Relaxed structures from a DFT study of Hf(OiPr)4 adsorbed on TiN(111), with a full layer of O in the places of the next N

They can include metastable forms and reference structures, such as a clean host or a free molecule. Learned potentials proposed many of the starting structures, and made any amorphous part.

A slab (C12H28HfN57O42Ti76), relaxed in r2SCAN+rVV10 with the first 76 atoms held:
216
Lattice="13.0203 0 0 -6.5102 11.2759 0 0 0 33" pbc="T T F"
O 1.713 0.198 5
O 6.853 0.791 5
O 11.992 1.385 5
O 4.112 1.978 5
O 9.251 2.572 5
O 1.371 3.165 5
O 6.51 3.759 5
O -1.371 4.352 5
O 3.769 4.946 5
O 8.909 5.539 5
O 1.028 6.133 5
O 6.168 6.726 5
O -1.713 7.319 5
O 3.426 7.913 5
O -4.454 8.506 5
O 0.685 9.1 5
O 5.825 9.693 5
O -2.056 10.287 5
O 3.084 10.88 5
Ti 3.426 0.396 5.95
Ti 8.566 0.989 5.95
Ti 0.685 1.583 5.95
Ti 5.825 2.176 5.95
Ti 10.964 2.769 5.95
Ti 3.084 3.363 5.95
Ti 8.223 3.957 5.95
Ti 0.343 4.55 5.95
Ti 5.482 5.143 5.95
Ti -2.398 5.737 5.95
Ti 2.741 6.33 5.95
Ti 7.881 6.924 5.95
Ti 0 7.517 5.95
Ti 5.14 8.111 5.95
Ti -2.741 8.704 5.95
Ti 2.398 9.298 5.95
Ti -5.482 9.891 5.95
Ti -0.343 10.485 5.95
Ti 4.797 11.078 5.95
N 0 0 7.17
N 5.14 0.594 7.17
N 10.279 1.187 7.17
N 2.398 1.78 7.17
N 7.538 2.374 7.17
N -0.343 2.967 7.17
N 4.797 3.561 7.17
N 9.937 4.154 7.17
N 2.056 4.748 7.17
N 7.195 5.341 7.17
N -0.685 5.935 7.17
N 4.454 6.528 7.17
N -3.426 7.122 7.17
N 1.713 7.715 7.17
N 6.853 8.309 7.17
N -1.028 8.902 7.17
N 4.112 9.495 7.17
N -3.769 10.089 7.17
N 1.371 10.682 7.17
Ti 1.713 0.198 8.389
Ti 6.853 0.791 8.389
Ti 11.992 1.385 8.389
Ti 4.112 1.978 8.389
Ti 9.251 2.572 8.389
Ti 1.371 3.165 8.389
Ti 6.51 3.759 8.389
Ti -1.371 4.352 8.389
Ti 3.769 4.946 8.389
Ti 8.909 5.539 8.389
Ti 1.028 6.133 8.389
Ti 6.168 6.726 8.389
Ti -1.713 7.319 8.389
Ti 3.426 7.913 8.389
Ti -4.454 8.506 8.389
Ti 0.685 9.1 8.389
Ti 5.825 9.693 8.389
Ti -2.056 10.287 8.389
Ti 3.084 10.88 8.389
N 3.437 0.403 9.613
N 8.555 0.991 9.612
N 0.673 1.579 9.599
N 5.825 2.173 9.612
N 10.963 2.769 9.606
N 3.092 3.361 9.613
N 8.218 3.948 9.612
N 0.347 4.547 9.609
N 5.483 5.132 9.609
N -2.403 5.731 9.608
N 2.741 6.328 9.606
N 7.888 6.939 9.595
N -0.002 7.523 9.61
N 5.136 8.104 9.608
N -2.739 8.706 9.605
N 2.408 9.287 9.598
N -5.473 9.893 9.61
N -0.347 10.494 9.615
N 4.793 11.084 9.611
Ti 10.25 1.196 10.818
Ti 2.363 1.774 10.794
Ti -0.348 2.963 10.813
Ti 9.925 4.141 10.826
Ti 2.067 4.743 10.827
Ti 7.211 5.376 10.781
Ti -0.687 5.932 10.789
Ti 4.46 6.501 10.812
Ti -3.421 7.128 10.814
Ti 1.718 7.708 10.815
Ti 6.847 8.313 10.81
Ti -1.031 8.92 10.828
Ti 4.12 9.497 10.81
Ti -3.743 10.108 10.817
Ti 1.389 10.647 10.792
Ti 6.509 11.268 10.812
Ti 5.155 0.632 10.886
Ti 7.498 2.367 10.873
Ti 4.823 3.526 10.872
N 6.87 0.758 12.045
N 4.08 1.968 12.046
N 6.53 3.8 12.022
N 3.764 4.951 12.05
N 8.905 5.549 12.049
N 6.179 6.73 12.048
N 1.708 0.205 12.052
N 11.985 1.384 12.056
N 9.26 2.568 12.052
N 1.365 3.152 12.053
N -1.372 4.352 12.056
N 1.029 6.125 12.052
N -1.714 7.314 12.051
N 3.429 7.905 12.054
N -4.451 8.507 12.05
N 0.696 9.102 12.051
N 5.822 9.692 12.055
N -2.057 10.281 12.058
N 3.08 10.868 12.052
Ti 3.428 0.411 13.228
Ti 8.539 0.983 13.218
Ti 3.101 3.333 13.216
Ti 8.197 3.954 13.205
Ti 5.504 5.126 13.206
Ti -0.326 10.49 13.231
Ti 0.722 1.59 13.333
Ti 10.935 2.76 13.338
Ti 0.35 4.551 13.292
Ti -2.393 5.728 13.299
Ti 2.766 6.304 13.336
Ti 7.872 6.888 13.327
Ti -0.003 7.507 13.263
Ti 5.139 8.107 13.292
Ti -2.73 8.725 13.323
Ti 2.378 9.321 13.329
Ti -5.476 9.88 13.273
Ti 4.8 11.081 13.294
O 13.018 0.001 14.22
O 10.287 1.181 14.223
O -0.351 2.96 14.224
O 9.945 4.158 14.22
O 2.049 4.753 14.221
O 7.195 5.337 14.243
O -0.686 5.931 14.227
O 4.454 6.534 14.222
O -3.426 7.125 14.228
O 1.725 7.706 14.217
O 6.856 8.304 14.225
O -1.035 8.882 14.214
O 4.108 9.491 14.225
O -3.778 10.067 14.21
O 1.373 10.676 14.248
O 2.396 1.778 14.25
O 4.766 3.619 14.348
O 7.599 2.388 14.354
O 5.1 0.492 14.497
Ti 5.824 2.179 14.66
H 0.616 8.581 16.019
H -5.208 10.889 16.125
H 6.577 3.963 16.412
O 5.753 2.074 16.549
H -4.227 8.643 16.524
H -1.611 7.696 16.646
C 0.243 8.722 17.034
O -3.378 11.096 16.965
O -0.386 9.992 17.063
C -4.722 10.667 17.078
Hf 4.967 0.2 17.197
C 6.266 3.284 17.218
H 4.3 4.147 17.328
H -0.322 6.654 17.257
C -0.776 7.643 17.345
H 7.235 8.809 17.34
C -4.755 9.169 17.32
H 8.233 2.433 17.399
H 2.111 9.533 17.739
H 1.973 7.776 17.887
H 1.165 1.252 17.97
C 7.477 2.898 18.034
C 5.135 3.916 17.992
C 1.428 8.717 17.982
C 1.095 0.182 18.173
H 6.549 11.186 18.223
H -4.279 8.932 18.276
H 5.479 4.848 18.443
H -1.159 7.765 18.363
H 7.913 3.791 18.483
H 7.194 2.205 18.828
H 4.794 3.244 18.782
O 5.076 0.694 19.035
H 1.099 8.826 19.017
H -4.955 11.253 19.142
H 0.686 11.034 20.296
C 5.241 0.665 20.433
H -0.641 9.887 20.521
H 5.635 1.648 20.733
H 3.188 1.225 20.791
H -3.022 10.756 20.816
C -0.262 10.87 20.81
C 3.894 0.454 21.1
H -0.08 10.87 21.887
H 3.993 0.485 22.187

A slab (C12H28HfN57O42Ti76), relaxed in r2SCAN+rVV10 with the first 76 atoms held:
216
Lattice="13.0203 0 0 -6.5102 11.2759 0 0 0 33" pbc="T T F"
O 1.713 0.198 5
O 6.853 0.791 5
O 11.992 1.385 5
O 4.112 1.978 5
O 9.251 2.572 5
O 1.371 3.165 5
O 6.51 3.759 5
O -1.371 4.352 5
O 3.769 4.946 5
O 8.909 5.539 5
O 1.028 6.133 5
O 6.168 6.726 5
O -1.713 7.319 5
O 3.426 7.913 5
O -4.454 8.506 5
O 0.685 9.1 5
O 5.825 9.693 5
O -2.056 10.287 5
O 3.084 10.88 5
Ti 3.426 0.396 5.95
Ti 8.566 0.989 5.95
Ti 0.685 1.583 5.95
Ti 5.825 2.176 5.95
Ti 10.964 2.769 5.95
Ti 3.084 3.363 5.95
Ti 8.223 3.957 5.95
Ti 0.343 4.55 5.95
Ti 5.482 5.143 5.95
Ti -2.398 5.737 5.95
Ti 2.741 6.33 5.95
Ti 7.881 6.924 5.95
Ti 0 7.517 5.95
Ti 5.14 8.111 5.95
Ti -2.741 8.704 5.95
Ti 2.398 9.298 5.95
Ti -5.482 9.891 5.95
Ti -0.343 10.485 5.95
Ti 4.797 11.078 5.95
N 0 0 7.17
N 5.14 0.594 7.17
N 10.279 1.187 7.17
N 2.398 1.78 7.17
N 7.538 2.374 7.17
N -0.343 2.967 7.17
N 4.797 3.561 7.17
N 9.937 4.154 7.17
N 2.056 4.748 7.17
N 7.195 5.341 7.17
N -0.685 5.935 7.17
N 4.454 6.528 7.17
N -3.426 7.122 7.17
N 1.713 7.715 7.17
N 6.853 8.309 7.17
N -1.028 8.902 7.17
N 4.112 9.495 7.17
N -3.769 10.089 7.17
N 1.371 10.682 7.17
Ti 1.713 0.198 8.389
Ti 6.853 0.791 8.389
Ti 11.992 1.385 8.389
Ti 4.112 1.978 8.389
Ti 9.251 2.572 8.389
Ti 1.371 3.165 8.389
Ti 6.51 3.759 8.389
Ti -1.371 4.352 8.389
Ti 3.769 4.946 8.389
Ti 8.909 5.539 8.389
Ti 1.028 6.133 8.389
Ti 6.168 6.726 8.389
Ti -1.713 7.319 8.389
Ti 3.426 7.913 8.389
Ti -4.454 8.506 8.389
Ti 0.685 9.1 8.389
Ti 5.825 9.693 8.389
Ti -2.056 10.287 8.389
Ti 3.084 10.88 8.389
N 3.415 0.398 9.612
N 8.554 0.986 9.599
N 0.684 1.579 9.612
N 5.824 2.175 9.606
N 10.973 2.767 9.613
N 3.079 3.354 9.612
N 8.229 3.953 9.609
N 0.344 4.538 9.609
N 5.478 5.138 9.607
N -2.399 5.734 9.607
N 2.748 6.345 9.595
N 7.879 6.929 9.61
N -0.003 7.51 9.608
N 5.142 8.112 9.604
N -2.732 8.693 9.598
N 2.407 9.299 9.61
N -5.487 9.9 9.615
N -0.347 10.491 9.611
N 4.808 11.085 9.613
Ti 5.111 0.602 10.817
Ti 10.244 1.18 10.795
Ti 7.532 2.37 10.812
Ti 4.785 3.548 10.825
Ti 9.948 4.149 10.827
Ti 2.071 4.783 10.782
Ti 7.195 5.338 10.788
Ti -0.679 5.908 10.813
Ti 4.459 6.534 10.812
Ti -3.421 7.115 10.815
Ti 1.708 7.719 10.81
Ti 6.85 8.326 10.827
Ti -1.02 8.903 10.811
Ti 4.137 9.515 10.817
Ti -3.75 10.054 10.792
Ti 1.37 10.674 10.812
Ti 0.015 0.038 10.886
Ti 2.359 1.773 10.872
Ti -0.317 2.932 10.873
N 1.728 0.166 12.047
N 11.963 1.374 12.049
N 1.39 3.207 12.022
N 3.765 4.956 12.047
N 1.04 6.136 12.048
N 6.168 6.72 12.049
N 6.845 0.79 12.055
N 4.121 1.975 12.051
N 9.247 2.559 12.053
N 6.509 3.759 12.055
N -1.375 4.357 12.051
N 8.91 5.531 12.052
N -1.711 7.312 12.055
N 3.429 7.913 12.05
N -4.443 8.508 12.051
N 0.683 9.098 12.055
N 5.824 9.687 12.057
N -2.06 10.274 12.052
N 3.078 10.886 12.053
Ti 3.4 0.389 13.217
Ti 10.983 2.74 13.219
Ti 3.059 3.362 13.204
Ti 0.365 4.533 13.208
Ti -5.465 9.893 13.228
Ti 4.795 11.092 13.228
Ti 8.603 0.998 13.331
Ti 5.796 2.167 13.338
Ti 8.231 3.956 13.291
Ti 5.488 5.135 13.296
Ti -2.373 5.711 13.336
Ti 2.732 6.295 13.328
Ti 7.878 6.914 13.266
Ti -0.001 7.513 13.291
Ti 5.148 8.13 13.319
Ti -2.762 8.727 13.333
Ti 2.404 9.287 13.276
Ti -0.34 10.487 13.293
O 5.148 0.588 14.223
O 10.275 1.185 14.249
O 7.53 2.366 14.224
O 4.806 3.564 14.218
O 9.93 4.159 14.22
O 2.056 4.743 14.241
O 7.195 5.338 14.226
O -0.686 5.941 14.222
O 4.454 6.53 14.226
O -3.417 7.114 14.219
O 1.716 7.711 14.225
O 6.845 8.283 14.206
O -1.031 8.898 14.225
O 4.101 9.472 14.213
O -3.767 10.084 14.248
O 1.367 10.684 14.219
O 2.462 1.797 14.349
O -0.371 3.025 14.351
O 6.467 11.163 14.509
Ti 0.688 1.583 14.649
H 8.434 7.735 16.164
H 2.593 10.385 16.152
H 1.492 3.32 16.445
H 6.081 6.955 16.429
O 0.642 1.438 16.531
H 3.562 8.139 16.591
O 4.45 10.59 16.931
O 7.312 9.223 16.956
C 7.885 7.936 17.088
C 3.106 10.184 17.097
Hf 6.317 10.82 17.084
C 1.194 2.613 17.232
H 3.153 1.73 17.32
H 7.212 5.896 17.278
C 6.788 6.902 17.257
H -0.751 3.506 17.432
H 2.024 8.349 17.438
C 3.058 8.695 17.384
H 9.033 0.805 17.938
C 2.42 2.173 17.996
C 0.093 3.226 18.064
H -3.401 8.724 18.099
H 6.246 7.073 18.192
C -4.151 7.945 18.245
C 2.462 11.02 18.188
H -3.64 6.983 18.314
H 3.552 8.478 18.336
H 1.409 10.751 18.3
H 2.88 3.038 18.477
H 0.467 4.128 18.553
H 2.146 1.446 18.762
H -0.241 2.522 18.827
O 6.531 11.213 18.949
H 2.968 10.856 19.142
H -4.672 8.131 19.188
H 5.983 8.805 19.884
H -5.205 10.426 20.324
C 6.773 10.775 20.269
C 5.848 9.616 20.601
H 4.808 9.945 20.558
H 0.756 1.484 20.972
C 0.08 0.665 21.225
H 12.074 1.035 21.169
H 6.051 9.23 21.602
H 0.283 0.358 22.252

A slab (C12H28HfN57O42Ti76), relaxed in r2SCAN+rVV10 with the first 76 atoms held:
216
Lattice="13.0203 0 0 -6.5102 11.2759 0 0 0 33" pbc="T T F"
O 1.713 0.198 5
O 6.853 0.791 5
O 11.992 1.385 5
O 4.112 1.978 5
O 9.251 2.572 5
O 1.371 3.165 5
O 6.51 3.759 5
O -1.371 4.352 5
O 3.769 4.946 5
O 8.909 5.539 5
O 1.028 6.133 5
O 6.168 6.726 5
O -1.713 7.319 5
O 3.426 7.913 5
O -4.454 8.506 5
O 0.685 9.1 5
O 5.825 9.693 5
O -2.056 10.287 5
O 3.084 10.88 5
Ti 3.426 0.396 5.95
Ti 8.566 0.989 5.95
Ti 0.685 1.583 5.95
Ti 5.825 2.176 5.95
Ti 10.964 2.769 5.95
Ti 3.084 3.363 5.95
Ti 8.223 3.957 5.95
Ti 0.343 4.55 5.95
Ti 5.482 5.143 5.95
Ti -2.398 5.737 5.95
Ti 2.741 6.33 5.95
Ti 7.881 6.924 5.95
Ti 0 7.517 5.95
Ti 5.14 8.111 5.95
Ti -2.741 8.704 5.95
Ti 2.398 9.298 5.95
Ti -5.482 9.891 5.95
Ti -0.343 10.485 5.95
Ti 4.797 11.078 5.95
N 0 0 7.17
N 5.14 0.594 7.17
N 10.279 1.187 7.17
N 2.398 1.78 7.17
N 7.538 2.374 7.17
N -0.343 2.967 7.17
N 4.797 3.561 7.17
N 9.937 4.154 7.17
N 2.056 4.748 7.17
N 7.195 5.341 7.17
N -0.685 5.935 7.17
N 4.454 6.528 7.17
N -3.426 7.122 7.17
N 1.713 7.715 7.17
N 6.853 8.309 7.17
N -1.028 8.902 7.17
N 4.112 9.495 7.17
N -3.769 10.089 7.17
N 1.371 10.682 7.17
Ti 1.713 0.198 8.389
Ti 6.853 0.791 8.389
Ti 11.992 1.385 8.389
Ti 4.112 1.978 8.389
Ti 9.251 2.572 8.389
Ti 1.371 3.165 8.389
Ti 6.51 3.759 8.389
Ti -1.371 4.352 8.389
Ti 3.769 4.946 8.389
Ti 8.909 5.539 8.389
Ti 1.028 6.133 8.389
Ti 6.168 6.726 8.389
Ti -1.713 7.319 8.389
Ti 3.426 7.913 8.389
Ti -4.454 8.506 8.389
Ti 0.685 9.1 8.389
Ti 5.825 9.693 8.389
Ti -2.056 10.287 8.389
Ti 3.084 10.88 8.389
N 3.414 0.397 9.606
N 8.551 0.987 9.595
N 0.685 1.582 9.606
N 5.823 2.177 9.602
N 10.972 2.768 9.611
N 3.077 3.355 9.608
N 8.232 3.955 9.607
N 0.345 4.542 9.61
N 5.479 5.143 9.61
N -2.396 5.736 9.609
N 2.747 6.351 9.601
N 7.877 6.925 9.616
N -0.002 7.513 9.615
N 5.141 8.109 9.61
N -2.729 8.69 9.598
N 2.404 9.303 9.616
N -5.487 9.894 9.614
N -0.347 10.488 9.61
N 4.806 11.081 9.61
Ti 5.106 0.599 10.803
Ti 10.242 1.179 10.773
Ti 7.523 2.372 10.818
Ti 4.78 3.553 10.82
Ti 9.957 4.151 10.824
Ti 2.079 4.784 10.783
Ti 7.191 5.327 10.811
Ti -0.676 5.908 10.822
Ti 4.46 6.529 10.832
Ti -3.42 7.112 10.812
Ti 1.71 7.726 10.813
Ti 6.848 8.324 10.837
Ti -1.018 8.911 10.829
Ti 4.138 9.511 10.824
Ti -3.741 10.052 10.785
Ti 1.357 10.686 10.828
Ti 0.017 0.04 10.871
Ti 2.355 1.772 10.865
Ti -0.316 2.933 10.874
N 1.74 0.159 12.013
N 6.851 0.778 12.047
N 11.932 1.376 12.004
N 4.107 1.975 12.03
N 9.257 2.559 12.05
N 1.389 3.206 12.013
N 6.515 3.772 12.049
N -1.366 4.353 12.057
N 3.766 4.947 12.057
N 8.912 5.537 12.061
N 1.038 6.136 12.056
N 6.167 6.724 12.072
N -1.708 7.314 12.062
N 3.432 7.92 12.067
N -4.444 8.506 12.056
N 0.686 9.1 12.074
N 5.826 9.686 12.062
N -2.056 10.284 12.057
N 3.082 10.889 12.058
Ti 3.395 0.379 13.188
Ti 5.858 2.174 13.204
Ti 11.023 2.74 13.226
Ti 3.043 3.369 13.185
Ti 0.36 4.498 13.233
Ti -5.477 9.941 13.23
Ti 4.841 11.112 13.221
Ti 8.63 0.994 13.341
Ti 8.246 3.961 13.303
Ti 5.485 5.117 13.295
Ti -2.371 5.714 13.33
Ti 2.733 6.292 13.326
Ti 7.872 6.921 13.303
Ti -0.007 7.524 13.32
Ti -2.771 8.726 13.33
Ti 2.405 9.292 13.304
Ti -0.341 10.513 13.302
Ti 5.148 8.129 13.363
O 10.296 1.187 14.248
O 7.553 2.365 14.192
O 9.938 4.147 14.218
O 2.053 4.735 14.223
O 7.203 5.324 14.236
O -0.674 5.936 14.221
O 4.453 6.527 14.232
O -3.417 7.119 14.226
O 1.715 7.711 14.233
O 6.858 8.306 14.226
O -1.038 8.908 14.231
O 4.112 9.497 14.225
O -3.77 10.1 14.221
O 1.374 10.703 14.233
O 0.014 0.013 14.34
O 5.097 0.678 14.297
O -0.329 2.958 14.342
O 4.771 3.473 14.291
O 2.549 1.791 14.47
Ti 0.72 1.581 14.999
Hf 4.274 2.03 16.073
H 7.61 3.516 16.345
H 1.931 5.713 16.482
H -3.195 9.008 16.455
H 11.086 0.389 16.632
H 8.322 1.134 16.627
O 0.483 1.538 16.728
O 6.012 2.342 16.788
H -0.874 9.849 16.837
O 3.697 0.419 16.946
O 3.179 3.37 16.893
C 7.238 2.915 17.183
H -4.569 9.799 17.23
H 5.765 10.485 17.216
H 3.489 5.97 17.28
C 2.47 5.601 17.421
C -3.547 9.448 17.388
C 11.716 0.11 17.479
C 8.244 1.815 17.476
H 9.23 2.244 17.668
C -0.354 1.231 17.849
C -1.18 10.178 17.834
C -2.642 10.594 17.811
H 1.469 3.768 17.911
C 2.502 4.143 17.854
H -0.919 2.149 18.058
H 6.311 4.625 18.11
H -0.549 11.017 18.129
H 1.978 6.214 18.179
H -3.559 8.669 18.154
H 4.555 11.156 18.325
H 7.937 1.24 18.354
C 7.015 3.833 18.372
H -1.021 9.353 18.532
H 7.955 4.296 18.678
H -2.936 10.924 18.819
H -5.409 11.261 18.827
C 0.538 0.897 19.028
H 1.243 1.706 19.218
H 6.61 3.269 19.215
C 3.169 3.969 19.21
H 4.175 4.392 19.188
H 3.252 2.91 19.463
H -0.072 0.745 19.92
H 2.597 4.473 19.991

A slab (C12H28HfN57O42Ti76), relaxed in r2SCAN+rVV10 with the first 76 atoms held:
216
Lattice="13.0203 0 0 -6.5102 11.2759 0 0 0 33" pbc="T T F"
O 1.713 0.198 5
O 6.853 0.791 5
O 11.992 1.385 5
O 4.112 1.978 5
O 9.251 2.572 5
O 1.371 3.165 5
O 6.51 3.759 5
O -1.371 4.352 5
O 3.769 4.946 5
O 8.909 5.539 5
O 1.028 6.133 5
O 6.168 6.726 5
O -1.713 7.319 5
O 3.426 7.913 5
O -4.454 8.506 5
O 0.685 9.1 5
O 5.825 9.693 5
O -2.056 10.287 5
O 3.084 10.88 5
Ti 3.426 0.396 5.95
Ti 8.566 0.989 5.95
Ti 0.685 1.583 5.95
Ti 5.825 2.176 5.95
Ti 10.964 2.769 5.95
Ti 3.084 3.363 5.95
Ti 8.223 3.957 5.95
Ti 0.343 4.55 5.95
Ti 5.482 5.143 5.95
Ti -2.398 5.737 5.95
Ti 2.741 6.33 5.95
Ti 7.881 6.924 5.95
Ti 0 7.517 5.95
Ti 5.14 8.111 5.95
Ti -2.741 8.704 5.95
Ti 2.398 9.298 5.95
Ti -5.482 9.891 5.95
Ti -0.343 10.485 5.95
Ti 4.797 11.078 5.95
N 0 0 7.17
N 5.14 0.594 7.17
N 10.279 1.187 7.17
N 2.398 1.78 7.17
N 7.538 2.374 7.17
N -0.343 2.967 7.17
N 4.797 3.561 7.17
N 9.937 4.154 7.17
N 2.056 4.748 7.17
N 7.195 5.341 7.17
N -0.685 5.935 7.17
N 4.454 6.528 7.17
N -3.426 7.122 7.17
N 1.713 7.715 7.17
N 6.853 8.309 7.17
N -1.028 8.902 7.17
N 4.112 9.495 7.17
N -3.769 10.089 7.17
N 1.371 10.682 7.17
Ti 1.713 0.198 8.389
Ti 6.853 0.791 8.389
Ti 11.992 1.385 8.389
Ti 4.112 1.978 8.389
Ti 9.251 2.572 8.389
Ti 1.371 3.165 8.389
Ti 6.51 3.759 8.389
Ti -1.371 4.352 8.389
Ti 3.769 4.946 8.389
Ti 8.909 5.539 8.389
Ti 1.028 6.133 8.389
Ti 6.168 6.726 8.389
Ti -1.713 7.319 8.389
Ti 3.426 7.913 8.389
Ti -4.454 8.506 8.389
Ti 0.685 9.1 8.389
Ti 5.825 9.693 8.389
Ti -2.056 10.287 8.389
Ti 3.084 10.88 8.389
N 3.417 0.399 9.611
N 8.55 0.986 9.597
N 0.685 1.581 9.609
N 5.823 2.177 9.607
N 10.973 2.769 9.611
N 3.08 3.355 9.613
N 8.228 3.955 9.611
N 0.344 4.54 9.609
N 5.478 5.138 9.61
N -2.398 5.734 9.607
N 2.749 6.346 9.597
N 7.879 6.929 9.611
N -0.001 7.51 9.61
N 5.141 8.111 9.606
N -2.73 8.691 9.598
N 2.407 9.298 9.61
N -5.486 9.899 9.613
N -0.348 10.491 9.611
N 4.807 11.085 9.61
Ti 5.111 0.604 10.822
Ti 10.24 1.183 10.785
Ti 7.53 2.372 10.814
Ti 4.784 3.548 10.831
Ti 9.949 4.149 10.829
Ti 2.073 4.785 10.783
Ti 7.194 5.341 10.793
Ti -0.678 5.907 10.816
Ti 4.46 6.536 10.817
Ti -3.419 7.113 10.816
Ti 1.71 7.72 10.815
Ti 6.85 8.325 10.83
Ti -1.018 8.902 10.813
Ti 4.137 9.516 10.82
Ti -3.746 10.053 10.784
Ti 1.369 10.673 10.811
Ti 0.016 0.039 10.879
Ti 2.358 1.775 10.874
Ti -0.314 2.933 10.872
N 1.743 0.156 12.022
N 11.944 1.378 12.021
N 1.393 3.211 12.016
N 3.078 10.886 12.049
N 6.844 0.791 12.057
N 4.119 1.975 12.056
N 9.247 2.562 12.05
N 6.509 3.759 12.06
N -1.373 4.356 12.053
N 3.764 4.955 12.054
N 8.909 5.535 12.057
N 1.04 6.133 12.053
N 6.17 6.723 12.058
N -1.709 7.311 12.057
N 3.432 7.915 12.057
N -4.443 8.508 12.052
N 0.684 9.099 12.059
N 5.825 9.689 12.055
N -2.059 10.274 12.053
Ti 3.395 0.392 13.216
Ti 10.986 2.737 13.212
Ti 3.051 3.354 13.208
Ti 0.365 4.524 13.207
Ti -5.468 9.913 13.218
Ti 4.81 11.104 13.214
Ti 8.602 0.999 13.312
Ti 5.796 2.168 13.345
Ti 8.232 3.956 13.293
Ti 5.485 5.137 13.3
Ti -2.373 5.711 13.338
Ti 2.734 6.293 13.333
Ti 7.877 6.919 13.284
Ti -0.002 7.51 13.293
Ti 5.15 8.139 13.324
Ti -2.762 8.73 13.33
Ti 2.407 9.289 13.285
Ti -0.336 10.487 13.297
O 5.147 0.588 14.226
O 10.282 1.188 14.242
O 7.531 2.366 14.228
O 4.803 3.562 14.225
O 9.935 4.155 14.224
O 7.196 5.34 14.233
O -0.684 5.935 14.228
O 4.456 6.534 14.232
O -3.417 7.116 14.221
O 1.717 7.711 14.23
O 6.856 8.301 14.222
O -1.031 8.899 14.228
O 4.108 9.491 14.227
O -3.77 10.089 14.244
O 1.372 10.684 14.227
O 2.053 4.74 14.251
O 2.431 1.78 14.372
O -0.359 2.989 14.355
O 6.494 11.239 14.412
Ti 0.685 1.58 14.817
H 3.057 10.935 15.902
H -4.436 8.527 16.195
H 1.542 3.412 16.267
H 6.148 7.781 16.547
O 0.608 1.618 16.751
H -0.803 3.874 16.883
H 3.474 8.759 16.953
H 1.756 9.161 17.018
C 3.054 10.869 16.986
H 7.582 0.398 17.155
H 8.861 1.615 17.223
C 1.121 2.951 17.172
C -4.236 8.283 17.237
H -3.888 7.249 17.283
C 2.744 9.443 17.389
O 4.373 11.213 17.405
C 8.583 0.607 17.538
C 6.391 7.563 17.588
H -3.441 8.937 17.599
H 3.012 2.104 17.747
C -0.04 3.785 17.658
H 6.683 6.513 17.655
Hf 12.666 0.172 17.937
H 0.313 4.79 17.897
O 7.111 9.82 17.969
C 7.522 8.46 18.055
C 2.23 2.735 18.172
H 5.499 7.716 18.2
H 2.673 3.697 18.433
H 2.754 9.335 18.478
H 8.557 0.567 18.631
H -0.476 3.347 18.558
H 1.841 2.275 19.084
H 7.736 8.263 19.114
O -0.363 0.884 19.712
H 10.367 2.111 20.269
H 3.977 10.844 20.568
H -1.303 3.112 20.835
C 12.051 0.982 20.989
C 11.148 2.202 21.029
H 5.457 10.114 21.221
C 4.788 10.974 21.289
H -0.16 1.106 21.72
H 10.671 2.297 22.006
H 4.358 10.999 22.292
